Relaxed structures from a DFT study of NO adsorbed on bare NiAl(110)

They can include metastable forms and reference structures, such as a clean host or a free molecule. Learned potentials proposed many of the starting structures, and made any amorphous part.

A slab (Al32NNi32O), relaxed in r2SCAN+rVV10 with the first 32 atoms held:
66
Lattice="11.4299 0 0 -5.7149 8.0822 0 0 0 23" pbc="T T F"
Al 1.429 0 5
Al 4.286 0 5
Al 7.144 0 5
Al 10.001 0 5
Ni 0 2.021 5
Ni 2.857 2.021 5
Ni 5.715 2.021 5
Ni 8.572 2.021 5
Al -1.429 4.041 5
Al 1.429 4.041 5
Al 4.286 4.041 5
Al 7.144 4.041 5
Ni -2.857 6.062 5
Ni 0 6.062 5
Ni 2.857 6.062 5
Ni 5.715 6.062 5
Ni 0 0 7.021
Ni 2.857 0 7.021
Ni 5.715 0 7.021
Ni 8.572 0 7.021
Al -1.429 2.021 7.021
Al 1.429 2.021 7.021
Al 4.286 2.021 7.021
Al 7.144 2.021 7.021
Ni -2.857 4.041 7.021
Ni 0 4.041 7.021
Ni 2.857 4.041 7.021
Ni 5.715 4.041 7.021
Al -4.286 6.062 7.021
Al -1.429 6.062 7.021
Al 1.429 6.062 7.021
Al 4.286 6.062 7.021
Al 1.428 0.009 9.022
Al 4.294 0.009 9.018
Ni -0.03 1.994 8.991
Ni 8.569 2 9.011
Al -1.429 4.043 9.02
Al 1.394 4.033 9.004
Al 7.184 4.042 8.979
Ni -2.85 6.089 9.004
Ni -0.008 6.08 9.005
Al 1.427 8.079 9.03
Al 4.272 8.069 9.02
Ni 2.902 2.042 9.085
Ni 5.702 2.031 9.07
Al 4.299 4.038 9.129
Ni 2.871 6.037 9.072
Ni 5.698 6.054 9.062
Ni 2.87 0.042 10.925
Ni 5.7 0.034 10.938
Ni -0.043 4.049 10.937
Ni -2.823 4.058 10.931
Ni 2.859 8.075 10.944
Ni 5.698 8.069 10.931
Ni 2.55 4.09 11.011
Ni 6.08 4.071 11
Al 1.335 1.979 11.088
Al 9.992 2.016 11.14
Al -4.198 6.145 11.139
Al -1.427 6.094 11.146
Al 4.304 1.966 11.249
Al 7.212 1.979 11.162
Al 1.333 6.133 11.152
Al 4.272 6.154 11.204
N 4.348 4.293 11.621
O 3.901 3.281 12.512

A slab (Al32NNi32O), relaxed in rev-vdW-DF2 with the first 32 atoms held:
66
Lattice="11.5225 0 0 -5.7612 8.1476 0 0 0 23.1863" pbc="T T F"
Al 1.441 0 5.04
Al 4.321 0 5.04
Al 7.202 0 5.04
Al 10.082 0 5.04
Ni 0 2.037 5.04
Ni 2.88 2.037 5.04
Ni 5.761 2.037 5.04
Ni 8.641 2.037 5.04
Al -1.441 4.074 5.04
Al 1.441 4.074 5.04
Al 4.321 4.074 5.04
Al 7.202 4.074 5.04
Ni -2.88 6.111 5.04
Ni 0 6.111 5.04
Ni 2.88 6.111 5.04
Ni 5.761 6.111 5.04
Ni 0 0 7.078
Ni 2.88 0 7.078
Ni 5.761 0 7.078
Ni 8.641 0 7.078
Al -1.441 2.037 7.078
Al 1.441 2.037 7.078
Al 4.321 2.037 7.078
Al 7.202 2.037 7.078
Ni -2.88 4.074 7.078
Ni 0 4.074 7.078
Ni 2.88 4.074 7.078
Ni 5.761 4.074 7.078
Al -4.321 6.111 7.078
Al -1.441 6.111 7.078
Al 1.441 6.111 7.078
Al 4.321 6.111 7.078
Al 4.363 0.001 9.056
Al 7.2 0.008 9.094
Al 10.04 0 9.054
Ni 0.027 2.027 9.133
Ni 2.85 2.03 9.128
Ni 5.763 2.069 9.07
Ni 8.644 2.066 9.076
Al -1.437 4.081 9.104
Al 1.434 4.07 9.095
Al 4.316 4.081 9.103
Al 7.206 4.085 9.091
Ni 0.007 6.09 9.071
Ni 2.866 6.089 9.067
Ni -2.909 6.13 9.163
Ni 5.795 6.131 9.155
Al -4.32 8.141 9.22
Ni 5.801 0.03 11.026
Ni 8.603 0.024 11.024
Ni -2.892 4.117 11.024
Ni 0.015 4.068 11.038
Ni 2.862 4.067 11.032
Ni 5.774 4.123 11.022
Ni 3.241 0.069 11.078
Ni 11.163 0.063 11.072
Al 4.414 2.134 11.25
Al 7.206 2.08 11.245
Al -1.359 6.08 11.232
Al 1.435 6.119 11.239
Al 4.236 6.08 11.223
Al 1.434 2.11 11.313
Al 9.988 2.13 11.267
Al 7.208 6.046 11.384
N 1.442 0.197 11.674
O -4.342 7.347 12.706

A slab (Al32NNi32O), relaxed in vdW-DF2 with the first 32 atoms held:
66
Lattice="11.7522 0 0 -5.8761 8.3101 0 0 0 23.6486" pbc="T T F"
Al 1.469 0 5.141
Al 4.407 0 5.141
Al 7.346 0 5.141
Al 10.283 0 5.141
Ni 0 2.078 5.141
Ni 2.938 2.078 5.141
Ni 5.876 2.078 5.141
Ni 8.814 2.078 5.141
Al -1.469 4.155 5.141
Al 1.469 4.155 5.141
Al 4.407 4.155 5.141
Al 7.346 4.155 5.141
Ni -2.938 6.233 5.141
Ni 0 6.233 5.141
Ni 2.938 6.233 5.141
Ni 5.876 6.233 5.141
Ni 0 0 7.219
Ni 2.938 0 7.219
Ni 5.876 0 7.219
Ni 8.814 0 7.219
Al -1.469 2.078 7.219
Al 1.469 2.078 7.219
Al 4.407 2.078 7.219
Al 7.346 2.078 7.219
Ni -2.938 4.155 7.219
Ni 0 4.155 7.219
Ni 2.938 4.155 7.219
Ni 5.876 4.155 7.219
Al -4.407 6.233 7.219
Al -1.469 6.233 7.219
Al 1.469 6.233 7.219
Al 4.407 6.233 7.219
Ni 5.873 2.111 9.242
Ni 8.821 2.107 9.249
Ni 0.006 6.199 9.243
Ni 2.924 6.195 9.238
Al -1.418 8.305 9.237
Al 4.355 8.305 9.235
Al 7.345 0.004 9.277
Ni 0.033 2.068 9.29
Ni 2.9 2.07 9.285
Al 1.462 4.144 9.289
Al -1.466 4.157 9.289
Al 4.401 4.156 9.288
Al 7.35 4.158 9.28
Ni -2.976 6.247 9.344
Ni 5.918 6.248 9.328
Al -4.405 8.293 9.486
Ni 5.949 0.022 11.269
Ni 8.743 0.013 11.267
Ni 3.385 0.074 11.309
Ni 11.308 0.068 11.305
Ni -0.001 4.148 11.282
Ni 2.929 4.145 11.273
Ni -2.937 4.184 11.264
Ni 5.876 4.19 11.26
Al 7.35 2.117 11.477
Al 4.518 2.176 11.503
Al 10.171 2.171 11.522
Al -1.375 6.194 11.463
Al 1.463 6.228 11.474
Al 4.307 6.191 11.453
Al 1.456 2.22 11.603
Al 7.351 6.07 11.65
N 1.475 0.283 11.716
O -4.448 7.52 12.788

A slab (Al32NNi32O), relaxed in RPBE with the first 32 atoms held:
66
Lattice="11.6665 0 0 -5.8332 8.2494 0 0 0 23.4761" pbc="T T F"
Al 1.459 0 5.104
Al 4.375 0 5.104
Al 7.292 0 5.104
Al 10.208 0 5.104
Ni 0 2.063 5.104
Ni 2.916 2.063 5.104
Ni 5.833 2.063 5.104
Ni 8.749 2.063 5.104
Al -1.459 4.125 5.104
Al 1.459 4.125 5.104
Al 4.375 4.125 5.104
Al 7.292 4.125 5.104
Ni -2.916 6.188 5.104
Ni 0 6.188 5.104
Ni 2.916 6.188 5.104
Ni 5.833 6.188 5.104
Ni 0 0 7.166
Ni 2.916 0 7.166
Ni 5.833 0 7.166
Ni 8.749 0 7.166
Al -1.459 2.063 7.166
Al 1.459 2.063 7.166
Al 4.375 2.063 7.166
Al 7.292 2.063 7.166
Ni -2.916 4.125 7.166
Ni 0 4.125 7.166
Ni 2.916 4.125 7.166
Ni 5.833 4.125 7.166
Al -4.375 6.188 7.166
Al -1.459 6.188 7.166
Al 1.459 6.188 7.166
Al 4.375 6.188 7.166
Al 4.417 0.002 9.178
Al 7.29 0.009 9.211
Al 10.166 0.001 9.176
Ni 0.026 2.049 9.249
Ni 2.887 2.053 9.245
Ni 5.837 2.095 9.178
Ni 8.75 2.092 9.183
Al -1.454 4.133 9.225
Al 1.454 4.121 9.214
Al 4.37 4.133 9.225
Al 7.295 4.139 9.21
Ni 0.009 6.168 9.178
Ni 2.901 6.167 9.174
Ni -2.946 6.209 9.278
Ni 5.867 6.21 9.27
Al -4.374 8.244 9.31
Ni 5.872 0.031 11.174
Ni 8.712 0.025 11.171
Ni 3.262 0.069 11.233
Ni 11.323 0.063 11.226
Ni 0.024 4.11 11.189
Ni 2.891 4.11 11.186
Ni -2.933 4.18 11.175
Ni 5.851 4.185 11.174
Al -1.37 6.159 11.347
Al 4.284 6.159 11.341
Al 1.454 2.096 11.426
Al 7.296 2.11 11.365
Al 4.473 2.158 11.364
Al 10.11 2.154 11.38
Al 1.454 6.193 11.358
Al 7.298 6.163 11.516
N 1.459 0.169 11.885
O -4.383 7.417 12.917
